Relaxed structures from a DFT study of F on O's site in amorphous InGaZnO4 of low density (4.75 g/cm³)

They can include metastable forms and reference structures, such as a clean host or a free molecule. Learned potentials proposed many of the starting structures, and made any amorphous part.

A periodic cell (1 F, 24 Ga, 24 In, 95 O and 24 Zn atoms, charge +1), relaxed in r2SCAN:
168
Lattice="13.7357 0 0 0 13.7357 0 0 0 13.7357" pbc="T T T"
O 12.236 10.073 0.01
O 13.11 3.224 0.051
O 4.659 4.967 0.063
O 7.943 1.277 0.219
Ga 9.757 1.849 0.155
Ga 9.309 5.085 0.188
O 9.19 9.632 0.179
Ga 13.118 11.679 0.185
O 6.598 7.469 0.319
O 9.152 12.506 0.334
Ga 6.267 5.691 0.529
Zn 2.701 9.386 0.477
O 10.225 3.55 0.76
Zn 5.166 8.49 0.848
O 6.425 11.917 0.799
O 11.981 12.92 0.901
In 1.393 3.33 1.016
Zn 8.299 8.112 1.004
O 1.029 11.56 0.97
In 4.274 1.886 1.129
O 1.914 5.453 1.124
O 9.156 6.425 1.421
O 0.992 8.842 1.357
O 4.024 13.521 1.45
O 0.643 0.945 1.548
Ga 12.039 3.858 1.464
Zn 2.049 13.239 1.481
In 8.332 11.012 1.552
O 11.762 5.676 1.679
In 0.151 6.375 1.66
O 4.135 9.625 1.903
O 9.914 1.058 1.994
Zn 7.894 0.9 2.203
Ga 10.751 13.207 2.276
O 2.814 2.752 2.4
O 0.081 4.179 2.415
O 6.371 5.418 2.372
O 7.712 9.301 2.519
Zn 5.482 12.361 2.564
O 8.176 2.774 2.797
Ga 10.366 6.138 2.789
In 0.908 10.475 2.837
O 5.362 2.663 2.9
O 9.787 11.775 2.917
O 11.679 2.853 3.009
Ga 6.77 3.81 3.155
O 6.68 13.699 3.234
Zn 0.093 0.162 3.328
Zn 3.756 3.994 3.348
Ga 9.89 2.785 3.436
O 1.509 12.56 3.426
O 13.634 7.043 3.528
O 12.704 10.175 3.497
Ga 4.035 9.665 3.727
O 11.992 13.188 3.698
O 10.48 7.639 3.814
O 9.769 4.745 3.918
Zn 12.311 8.374 3.876
In 5.878 6.647 4.006
Zn 8.701 8.728 4.014
O 4.618 11.416 3.998
Zn 5.572 1.097 4.247
In 13.361 3.292 4.178
O 4.228 5.387 4.397
O 2.254 9.937 4.355
In 11.137 11.169 4.387
O 7.786 7.075 4.607
O 4.59 8.143 4.587
O 3.807 0.567 4.949
O 10.009 1.682 4.922
O 6.935 4.501 4.931
In 2.993 12.371 4.92
O 13.61 1.387 4.966
Zn 11.655 0.648 5.16
Ga 8.572 5.472 5.152
Ga 0.028 6.546 5.294
O 9.768 9.722 5.368
Zn 3.397 6.719 5.492
O 13.603 4.716 5.586
O 1.607 7.303 5.818
O 12.5 7.772 5.855
O 5.734 1.945 6.058
In 10.516 7.884 6.197
Zn 1.808 9.67 6.27
O 11.307 11.798 6.298
Ga 3.867 1.515 6.511
Ga 6.66 3.451 6.477
O 9.48 6.156 6.598
O 2.505 11.476 6.7
Zn 0.444 0.898 6.796
In 9.762 2.047 6.916
O 8.475 3.64 6.903
O 11.442 0.753 7.134
Zn 10.062 10.615 7.225
O 2.411 0.586 7.386
Zn 13.253 4.076 7.398
O 3.594 6.327 7.43
O 3.457 2.943 7.547
O 11.288 3.534 7.579
O 13.645 12.957 7.673
Ga 11.831 12.769 7.799
In 1.696 7.02 7.928
O 6.076 4.252 8.001
O 10.067 8.873 8.025
O 1.3 9.061 7.973
O 0.095 2.346 8.167
In 9.838 4.894 8.169
O 13.712 5.77 8.157
In 1.801 12.443 8.404
In 4.053 4.709 8.544
O 10.409 11.868 8.705
O 9.613 1.766 9.014
In 11.837 1.946 9.038
In 2.107 2.149 9.012
O 10.9 6.138 9.462
O 2.254 4.236 9.591
Ga 6.616 3.746 9.679
Ga 12.772 6.166 9.658
F 8.357 4.521 9.773
In 10.798 8.28 9.78
O 12.85 8.022 9.921
O 11.863 13.687 9.891
O 1.623 0.273 10.033
O 1.904 7.21 10.031
In 0.938 9.122 10.046
O 1.559 11.158 10.016
O 6.834 2.011 10.259
Ga 10.34 12.61 10.35
Ga 8.633 1.508 10.514
O 5.171 4.506 10.463
O 11.768 3.274 10.575
Ga 1.626 5.557 10.732
Zn 13.577 13.724 10.727
O 3.585 1.942 10.79
O 13.555 5.314 11.113
O 8.867 13.5 11.111
Zn 5.311 1.129 11.259
Zn 10.25 3.975 11.376
Zn 13.22 3.499 11.798
O 10.697 8.394 11.802
O 10.732 11.47 11.763
Ga 2.241 1.162 11.891
O 0.4 1.688 11.853
O 8.977 2.638 11.967
In 1.776 11.563 12.043
O 5.794 13.176 11.979
In 4.068 3.709 12.075
O 0.845 9.614 12.13
O 2.562 5.145 12.207
O 10.248 5.529 12.427
O 13.606 12.716 12.45
Zn 11.576 6.808 12.643
O 2.706 13.339 12.725
Ga 10.577 9.919 12.802
O 11.123 1.069 12.94
O 5.394 2.258 13.031
Zn 7.215 2.844 12.995
O 3.434 10.698 12.986
Zn 10.694 12.935 13.033
In 7.571 13.143 12.971
O 2.702 2.417 13.354
In 4.545 12.325 13.443
O 7.572 4.634 13.532
O 13.164 7.157 13.536
Ga 13.693 8.882 13.535
In 13.106 0.982 13.628
O 3.614 7.786 13.617
Ga 3.148 6.087 13.686

A periodic cell (1 F, 24 Ga, 24 In, 95 O and 24 Zn atoms, charge +1), relaxed in HSE06:
168
Lattice="13.7357 0 0 0 13.7357 0 0 0 13.7357" pbc="T T T"
O 13.122 3.215 0.065
O 4.647 4.986 0.058
O 9.199 9.635 0.144
O 7.955 1.267 0.234
Ga 9.767 1.827 0.201
Ga 9.304 5.075 0.188
Ga 13.146 11.675 0.188
O 6.591 7.456 0.314
O 9.15 12.499 0.316
Ga 6.261 5.684 0.536
Zn 2.69 9.394 0.491
O 10.231 3.544 0.747
Zn 5.139 8.484 0.781
O 6.43 11.92 0.79
O 11.992 12.904 0.894
In 1.401 3.349 1.01
Zn 8.294 8.117 0.974
O 1.025 11.557 1.025
In 4.266 1.887 1.117
O 1.871 5.468 1.068
O 9.172 6.432 1.399
O 0.972 8.858 1.355
O 4.02 13.53 1.425
Ga 12.04 3.851 1.465
In 8.354 11.005 1.522
Zn 2.052 13.224 1.542
O 0.637 0.921 1.565
O 11.767 5.664 1.688
In 0.13 6.38 1.652
O 4.125 9.575 1.911
O 9.923 1.032 2.005
Zn 7.913 0.899 2.232
Ga 10.769 13.188 2.27
O 2.832 2.775 2.372
O 0.088 4.162 2.418
O 6.36 5.412 2.383
O 7.737 9.314 2.492
Zn 5.501 12.361 2.559
O 8.192 2.782 2.805
Ga 10.367 6.153 2.775
O 5.377 2.657 2.901
In 0.897 10.466 2.867
O 9.806 11.753 2.896
O 11.659 2.877 3.02
Ga 6.779 3.808 3.163
O 6.688 13.695 3.25
Zn 0.093 0.147 3.355
Zn 3.791 3.978 3.358
Ga 9.885 2.831 3.482
O 13.622 7.03 3.52
O 12.708 10.171 3.545
O 1.518 12.552 3.471
Ga 4.024 9.654 3.726
O 11.985 13.182 3.704
O 10.464 7.644 3.807
O 9.756 4.778 3.916
Zn 12.303 8.361 3.89
In 5.857 6.651 4
Zn 8.688 8.741 4.009
O 4.606 11.406 3.981
In 13.354 3.283 4.168
Zn 5.591 1.095 4.272
O 4.249 5.374 4.416
O 2.249 9.927 4.369
In 11.128 11.168 4.388
O 7.749 7.095 4.601
O 4.585 8.138 4.59
O 6.97 4.482 4.942
In 3.021 12.376 4.931
O 3.826 0.561 4.975
O 13.597 1.395 4.965
O 10.005 1.72 4.952
Ga 8.558 5.516 5.134
Zn 11.634 0.655 5.154
Ga 0.011 6.517 5.283
O 9.764 9.719 5.369
Zn 3.408 6.702 5.517
O 13.546 4.695 5.576
O 1.596 7.215 5.82
O 12.474 7.731 5.85
O 5.745 1.947 6.081
In 10.506 7.895 6.202
Zn 1.833 9.725 6.299
O 11.256 11.826 6.282
Ga 3.878 1.515 6.529
Ga 6.676 3.451 6.495
O 9.462 6.17 6.59
O 2.54 11.513 6.718
Zn 0.423 0.905 6.809
In 9.77 2.047 6.948
O 8.471 3.615 6.971
O 11.457 0.765 7.137
Zn 10.025 10.634 7.224
O 2.406 0.603 7.388
Zn 13.232 4.078 7.402
O 3.602 6.338 7.461
O 3.467 2.942 7.556
O 11.267 3.54 7.621
O 13.642 12.932 7.648
Ga 11.827 12.773 7.781
In 1.693 7.013 7.918
O 6.068 4.262 8
O 10.07 8.884 8.02
O 1.308 9.047 7.963
O 0.085 2.349 8.177
In 9.828 4.917 8.158
O 13.721 5.766 8.162
In 1.796 12.471 8.407
In 4.056 4.71 8.545
O 10.416 11.881 8.701
O 9.623 1.704 9.019
In 2.103 2.159 9.002
In 11.834 1.943 9.055
O 10.911 6.155 9.431
O 2.257 4.235 9.571
Ga 6.617 3.753 9.671
Ga 12.782 6.18 9.652
F 8.351 4.535 9.765
In 10.809 8.28 9.758
O 12.853 8.036 9.905
O 11.873 13.692 9.896
O 1.609 0.293 10.01
O 1.887 7.209 10.016
In 0.949 9.121 10.033
O 1.586 11.151 9.995
O 6.828 2.011 10.228
Ga 10.342 12.626 10.339
Ga 8.616 1.495 10.504
O 5.172 4.497 10.461
O 11.763 3.245 10.602
Ga 1.629 5.55 10.71
O 3.578 1.953 10.792
Zn 13.58 13.721 10.752
O 13.564 5.305 11.092
O 8.864 13.493 11.107
Zn 5.308 1.132 11.241
Zn 10.244 3.946 11.402
O 10.743 11.488 11.748
Zn 13.22 3.494 11.807
O 10.689 8.415 11.768
Ga 2.245 1.166 11.888
O 0.406 1.673 11.878
O 8.953 2.621 11.951
In 1.808 11.553 12.012
O 5.812 13.189 11.983
In 4.076 3.709 12.074
O 0.855 9.616 12.118
O 2.581 5.144 12.174
O 10.241 5.519 12.43
O 13.653 12.701 12.462
Zn 11.534 6.838 12.646
O 2.751 13.327 12.646
Ga 10.585 9.935 12.774
O 11.137 1.071 12.976
O 5.39 2.267 13.037
Zn 7.225 2.83 13.008
O 3.438 10.714 13.006
Zn 10.704 12.935 13.036
In 7.577 13.148 12.971
O 2.699 2.42 13.355
In 4.552 12.341 13.426
O 13.125 7.179 13.549
Ga 13.694 8.887 13.522
In 13.121 0.979 13.646
O 7.567 4.62 13.561
O 3.579 7.793 13.579
Ga 3.133 6.093 13.654
O 12.246 10.085 13.716

A periodic cell (1 F, 24 Ga, 24 In, 95 O and 24 Zn atoms, charge -1), relaxed in r2SCAN:
168
Lattice="13.7357 0 0 0 13.7357 0 0 0 13.7357" pbc="T T T"
O 4.716 5.039 0.02
O 12.229 10.097 0.026
Ga 9.765 1.886 0.138
O 13.178 3.206 0.071
Ga 9.347 5.113 0.063
O 7.93 1.3 0.24
O 9.162 9.718 0.158
Ga 13.119 11.703 0.236
O 6.579 7.556 0.25
O 9.133 12.536 0.362
Ga 6.319 5.764 0.491
Zn 2.652 9.403 0.495
O 10.276 3.607 0.675
Zn 5.12 8.523 0.819
Zn 8.284 8.182 0.943
O 6.397 11.975 0.858
O 11.979 12.932 0.955
O 1.913 5.439 1.106
O 1.02 11.619 1.052
O 9.243 6.528 1.231
In 4.338 1.967 1.255
In 1.446 3.306 1.288
Ga 12.061 3.911 1.413
O 0.955 8.877 1.413
O 4.034 13.577 1.503
O 0.632 0.987 1.612
O 11.808 5.743 1.601
In 8.306 11.07 1.591
In 0.2 6.417 1.681
Zn 2.058 13.296 1.659
O 4.11 9.652 1.898
O 9.937 1.094 1.971
Zn 7.897 1 2.235
O 6.562 5.576 2.328
Ga 10.739 13.247 2.323
O 0.052 4.261 2.465
O 7.701 9.32 2.502
O 2.865 2.675 2.648
O 8.244 2.906 2.595
Zn 5.458 12.503 2.638
Ga 10.39 6.256 2.654
O 5.515 2.758 2.761
In 0.89 10.566 2.908
O 9.786 11.789 2.947
O 11.643 2.972 2.977
Ga 6.849 3.921 3.07
O 6.919 13.57 3.319
Ga 9.865 2.951 3.41
Zn 0.055 0.234 3.471
O 12.675 10.244 3.514
O 1.522 12.663 3.545
O 13.646 7.074 3.559
O 10.493 7.726 3.722
Ga 3.962 9.763 3.728
Zn 3.989 3.685 3.811
O 9.742 4.903 3.78
In 5.836 6.85 3.839
O 11.907 13.264 3.806
Zn 12.331 8.426 3.872
Zn 8.717 8.794 4.002
O 4.471 11.531 3.972
O 4.267 5.541 4.165
In 13.216 3.463 4.252
O 2.186 9.873 4.343
In 11.117 11.224 4.45
O 7.718 7.186 4.586
O 4.595 8.284 4.615
O 13.391 1.537 4.946
O 9.928 1.966 4.944
O 7.105 4.412 4.917
Zn 6.417 0.484 4.997
Ga 8.55 5.616 5.028
In 3.034 12.599 5.132
Zn 11.49 0.875 5.184
Ga 0.108 6.642 5.34
Zn 3.429 6.655 5.429
O 9.741 9.714 5.403
O 4.577 2.988 5.587
O 0.084 4.809 5.615
O 4.731 0.071 5.749
O 1.705 7.398 5.863
O 12.528 7.837 5.857
O 2.201 0.624 6.145
O 7.241 1.703 6.248
Ga 6.296 3.282 6.194
In 10.534 7.889 6.204
Zn 1.816 9.57 6.26
Ga 3.789 1.509 6.409
O 11.346 11.629 6.401
O 9.523 6.128 6.484
Zn 0.399 0.953 6.7
O 2.431 11.405 6.733
In 9.229 2.147 6.922
O 11.102 0.759 7.104
O 3.588 6.032 7.341
Zn 10.046 10.554 7.328
Zn 13.476 4.086 7.435
O 11.603 3.597 7.514
O 13.505 13.017 7.533
Ga 11.681 12.843 7.759
O 6.175 4.034 7.868
In 9.906 4.719 7.996
In 1.864 6.995 7.981
O 3.674 2.296 8.066
O 10.057 8.801 8.073
O 1.396 9.029 8.056
O 0.187 2.285 8.173
O 0.109 5.821 8.163
In 1.496 12.203 8.349
In 4.073 4.373 8.418
O 10.275 11.919 8.717
In 11.751 1.97 8.878
O 9.547 1.783 9.062
In 2.011 2.07 9.284
O 10.924 6.029 9.363
O 2.24 4.183 9.521
Ga 6.665 3.632 9.599
Ga 12.783 6.078 9.613
O 1.563 0.074 9.739
In 10.76 8.122 9.818
O 11.865 13.691 9.845
F 8.282 4.483 9.95
O 12.826 7.922 9.995
O 1.98 7.174 10.089
In 0.898 9.015 10.121
O 1.303 11.086 10.07
O 6.823 1.943 10.337
O 5.163 4.364 10.331
Ga 10.346 12.639 10.367
Ga 8.635 1.493 10.585
O 11.763 3.145 10.578
Ga 1.655 5.489 10.704
Zn 13.594 13.72 10.7
O 3.479 1.907 10.989
O 13.587 5.226 11.063
Zn 10.21 3.989 11.2
O 8.878 13.491 11.193
Zn 5.276 1.117 11.294
O 0.491 1.64 11.831
Zn 13.167 3.453 11.819
O 10.68 8.392 11.834
O 10.767 11.498 11.777
O 9.01 2.64 12.021
In 1.739 11.568 12.046
O 5.751 13.164 12.032
In 4.164 3.743 12.079
O 2.618 5.115 12.173
O 0.887 9.581 12.203
Ga 2.278 1.265 12.26
O 10.304 5.531 12.304
O 13.599 12.736 12.482
Zn 11.617 6.801 12.653
Ga 10.573 9.946 12.796
O 2.679 13.325 12.783
O 11.15 1.069 12.959
Zn 7.224 2.871 13.004
O 3.407 10.713 12.99
In 7.54 13.172 13.012
O 5.401 2.279 13.051
Zn 10.677 12.948 13.07
O 7.592 4.694 13.454
O 13.216 7.159 13.516
In 4.513 12.329 13.519
O 2.746 2.504 13.573
O 3.557 7.792 13.633
Ga 13.675 8.898 13.587
In 13.11 0.989 13.672
Ga 3.144 6.073 13.676

A periodic cell (1 F, 24 Ga, 24 In, 95 O and 24 Zn atoms, charge -1), relaxed in HSE06:
168
Lattice="13.7357 0 0 0 13.7357 0 0 0 13.7357" pbc="T T T"
O 4.708 5.054 0
O 12.239 10.107 0.004
O 13.169 3.194 0.084
Ga 9.342 5.101 0.072
O 9.175 9.712 0.121
Ga 9.76 1.866 0.171
O 6.583 7.545 0.217
Ga 13.14 11.702 0.232
O 7.925 1.293 0.264
O 9.124 12.52 0.334
Ga 6.311 5.763 0.487
Zn 2.656 9.403 0.526
O 10.27 3.594 0.673
Zn 5.109 8.516 0.747
Zn 8.286 8.179 0.91
O 6.402 11.983 0.858
O 11.986 12.919 0.943
O 1.878 5.435 1.069
O 1.016 11.629 1.087
In 4.328 1.972 1.234
O 9.253 6.525 1.223
In 1.444 3.302 1.276
Ga 12.045 3.889 1.424
O 0.947 8.908 1.416
O 4.031 13.588 1.478
O 0.622 0.975 1.612
O 11.803 5.714 1.635
In 8.327 11.056 1.557
In 0.172 6.386 1.68
Zn 2.06 13.295 1.7
O 4.127 9.601 1.909
O 9.934 1.064 1.971
Zn 7.913 1.003 2.276
O 6.547 5.598 2.33
Ga 10.753 13.233 2.314
O 0.054 4.228 2.463
O 7.731 9.326 2.474
O 2.868 2.68 2.62
O 8.259 2.91 2.642
Zn 5.469 12.515 2.639
O 5.517 2.811 2.685
Ga 10.381 6.261 2.657
In 0.885 10.569 2.927
O 9.8 11.771 2.918
O 11.618 2.999 3.008
Ga 6.857 3.939 3.06
O 6.898 13.597 3.359
Zn 0.053 0.222 3.483
Ga 9.857 3.008 3.486
O 13.657 7.071 3.545
O 12.688 10.241 3.563
O 1.527 12.657 3.572
O 10.489 7.735 3.706
Ga 3.966 9.756 3.726
Zn 4.001 3.675 3.795
O 9.719 4.938 3.806
O 11.9 13.263 3.801
In 5.819 6.837 3.859
Zn 12.329 8.412 3.87
Zn 8.708 8.79 3.996
O 4.459 11.532 3.961
In 13.229 3.444 4.246
O 4.266 5.531 4.191
O 2.191 9.874 4.343
In 11.108 11.223 4.436
O 7.688 7.197 4.598
O 4.599 8.281 4.622
O 13.385 1.533 4.946
O 7.102 4.416 4.918
O 9.931 1.992 4.989
Zn 6.424 0.441 5.073
Ga 8.527 5.642 5.055
Zn 11.476 0.87 5.19
In 3.045 12.583 5.154
Ga 0.109 6.631 5.326
O 9.745 9.711 5.395
O 4.614 2.918 5.541
Zn 3.435 6.66 5.451
O 0.069 4.8 5.598
O 4.739 0.021 5.826
O 12.514 7.805 5.844
O 1.696 7.381 5.869
O 2.207 0.624 6.114
Ga 6.301 3.274 6.191
In 10.536 7.913 6.21
O 7.26 1.707 6.278
Zn 1.828 9.575 6.267
Ga 3.795 1.488 6.407
O 11.231 11.728 6.36
O 9.516 6.17 6.49
Zn 0.403 0.926 6.703
O 2.436 11.409 6.753
In 9.224 2.182 6.958
O 11.139 0.795 7.125
Zn 10.004 10.595 7.313
Zn 13.502 4.083 7.431
O 3.589 6.042 7.365
O 13.502 12.967 7.518
O 11.63 3.639 7.575
Ga 11.675 12.863 7.756
O 6.149 4.028 7.859
O 3.657 2.321 8.037
In 9.919 4.743 7.978
In 1.866 7.002 7.982
O 10.084 8.839 8.063
O 1.407 9.023 8.063
O 0.202 2.273 8.165
O 0.136 5.817 8.171
In 4.068 4.383 8.429
In 1.49 12.19 8.361
O 10.293 11.927 8.723
In 11.748 1.989 8.888
O 9.549 1.748 9.065
In 2.019 2.066 9.262
O 10.937 6.066 9.335
O 2.243 4.173 9.519
Ga 6.657 3.636 9.585
Ga 12.791 6.088 9.599
O 1.554 0.081 9.71
In 10.787 8.142 9.788
O 11.872 13.706 9.846
F 8.253 4.488 9.96
O 12.842 7.933 9.977
O 1.983 7.169 10.087
In 0.918 9.008 10.126
O 1.353 11.068 10.072
O 6.813 1.941 10.304
O 5.158 4.362 10.323
Ga 10.352 12.659 10.363
Ga 8.616 1.483 10.575
O 11.754 3.126 10.603
Ga 1.655 5.482 10.688
Zn 13.6 13.722 10.709
O 3.471 1.914 10.976
O 13.589 5.223 11.045
Zn 10.201 3.957 11.237
O 8.874 13.488 11.187
Zn 5.272 1.114 11.273
Zn 13.167 3.454 11.826
O 10.686 8.414 11.793
O 10.78 11.513 11.765
O 0.492 1.629 11.85
O 8.986 2.615 12.02
In 1.766 11.551 12.042
O 5.765 13.171 12.035
In 4.163 3.745 12.065
Ga 2.282 1.258 12.248
O 2.62 5.106 12.155
O 0.887 9.577 12.202
O 10.301 5.518 12.317
O 13.635 12.723 12.484
Zn 11.582 6.831 12.647
O 2.718 13.314 12.71
Ga 10.585 9.959 12.769
O 11.152 1.069 12.987
O 5.389 2.288 13.032
Zn 7.222 2.859 13.02
O 3.416 10.722 13.021
In 7.54 13.182 13.016
Zn 10.681 12.948 13.073
O 7.588 4.678 13.489
In 4.522 12.343 13.507
O 2.737 2.492 13.566
O 13.169 7.178 13.553
O 3.528 7.787 13.612
Ga 13.679 8.901 13.592
In 13.114 0.984 13.675
Ga 3.128 6.067 13.658

A periodic cell (24 Ga, 24 In, 96 O and 24 Zn atoms), relaxed in r2SCAN:
168
Lattice="13.7357 0 0 0 13.7357 0 0 0 13.7357" pbc="T T T"
O 13.17 3.224 0.014
O 4.724 5.028 0.026
O 12.277 10.113 0.009
Ga 9.752 1.864 0.101
Ga 9.347 5.097 0.073
O 7.919 1.276 0.241
O 6.598 7.528 0.241
O 9.207 9.68 0.163
Ga 13.165 11.717 0.201
O 9.144 12.504 0.287
Ga 6.334 5.74 0.493
Zn 2.686 9.412 0.482
O 10.255 3.575 0.667
Zn 5.147 8.507 0.809
O 6.41 11.992 0.837
Zn 8.302 8.154 0.928
O 12.002 12.939 0.899
O 1.908 5.474 1.073
O 1.042 11.629 1.058
In 4.33 1.972 1.207
In 1.468 3.345 1.242
O 9.224 6.487 1.266
Ga 12.056 3.899 1.359
O 0.97 8.872 1.364
In 8.304 11.053 1.538
O 4.04 13.581 1.471
O 0.646 0.98 1.582
O 11.801 5.724 1.557
In 0.184 6.446 1.635
Zn 2.081 13.292 1.655
O 9.926 1.061 1.946
O 4.13 9.623 1.896
Zn 7.879 0.968 2.22
O 6.582 5.556 2.334
Ga 10.756 13.224 2.264
O 0.06 4.262 2.423
O 7.692 9.309 2.471
O 2.863 2.676 2.617
O 8.253 2.863 2.618
Zn 5.466 12.493 2.619
O 5.526 2.739 2.708
Ga 10.408 6.207 2.654
O 11.668 2.899 2.889
In 0.911 10.535 2.889
O 9.796 11.767 2.873
Ga 6.859 3.891 3.055
O 6.903 13.575 3.345
Zn 0.084 0.191 3.412
Ga 9.902 2.882 3.356
O 13.579 7.039 3.528
O 1.565 12.644 3.544
O 12.707 10.214 3.553
O 10.475 7.66 3.75
Ga 3.983 9.733 3.722
O 11.952 13.211 3.724
Zn 4.018 3.638 3.788
O 9.794 4.846 3.797
In 5.851 6.82 3.852
Zn 12.301 8.408 3.885
Zn 8.713 8.765 3.949
O 4.485 11.51 3.956
In 13.242 3.372 4.156
O 4.316 5.477 4.189
O 2.197 9.818 4.332
In 11.103 11.19 4.381
O 7.747 7.153 4.594
O 4.588 8.239 4.607
O 13.432 1.478 4.915
O 10.022 1.911 4.909
O 7.143 4.36 4.91
Zn 6.409 0.489 5.023
Ga 8.569 5.569 4.994
Zn 11.55 0.748 5.135
In 3.065 12.577 5.129
Ga -0.001 6.562 5.303
Zn 3.414 6.586 5.411
O 9.755 9.668 5.351
O 4.641 2.871 5.535
O 13.441 4.753 5.597
O 4.743 0.05 5.801
O 1.637 7.194 5.808
O 12.462 7.787 5.862
Ga 6.317 3.253 6.187
In 10.466 7.825 6.184
Zn 1.867 9.557 6.235
O 2.189 0.545 6.293
O 7.365 1.722 6.252
O 10.986 11.9 6.256
Ga 3.777 1.482 6.444
O 9.429 6.036 6.556
Zn 0.342 0.935 6.716
O 2.496 11.377 6.718
In 9.382 1.879 6.867
O 11.23 0.758 7.106
Zn 9.976 10.576 7.218
O 3.583 5.997 7.328
Zn 13.091 4.079 7.387
O 13.495 12.899 7.432
O 11.011 3.508 7.493
Ga 11.698 12.788 7.734
O 6.223 4.032 7.833
In 1.789 6.869 7.916
O 3.606 2.367 8.034
O 10.035 8.837 8.009
O 1.452 8.938 7.962
O 13.707 2.349 8.118
O 13.695 5.751 8.127
In 9.863 5.013 8.297
In 1.574 12.294 8.271
In 4.131 4.394 8.449
O 10.439 11.772 8.751
O 9.452 1.646 8.949
In 11.646 1.956 8.953
In 1.914 2.176 9.224
O 10.995 6.279 9.437
O 2.224 4.236 9.494
O 1.478 0.183 9.616
Ga 6.808 3.729 9.582
O 8.513 4.416 9.723
Ga 12.844 6.231 9.655
In 10.875 8.387 9.771
O 12.919 8.085 9.917
O 11.848 13.714 9.852
O 1.923 7.141 10.015
In 1.035 9.073 10.033
O 1.473 11.133 9.987
O 6.785 1.976 10.277
O 5.249 4.407 10.308
Ga 10.364 12.609 10.354
Ga 8.554 1.453 10.515
O 11.629 3.294 10.506
Zn 13.592 0.008 10.691
Ga 1.647 5.492 10.727
O 3.461 1.969 10.925
Zn 9.96 4.043 11.128
O 13.569 5.283 11.083
O 8.865 13.456 11.109
Zn 5.25 1.14 11.227
O 0.465 1.679 11.775
Zn 13.027 3.506 11.785
O 10.745 8.439 11.794
O 10.8 11.492 11.767
O 8.967 2.555 11.985
In 4.208 3.769 12.035
In 1.788 11.586 11.996
O 5.764 13.195 11.985
O 0.921 9.612 12.132
Ga 2.269 1.314 12.196
O 2.666 5.139 12.152
O 10.296 5.511 12.318
O 13.648 12.742 12.444
Zn 11.595 6.8 12.61
O 2.72 13.366 12.669
Ga 10.612 9.954 12.809
O 11.162 1.08 12.923
O 5.388 2.274 13.013
Zn 7.214 2.839 12.988
O 3.422 10.743 12.996
Zn 10.704 12.957 13.037
In 7.549 13.169 12.966
O 7.596 4.66 13.448
O 2.738 2.519 13.535
O 13.194 7.185 13.478
Ga 13.712 8.909 13.512
In 4.528 12.371 13.475
In 13.128 1.011 13.641
O 3.585 7.807 13.594
Ga 3.171 6.088 13.667
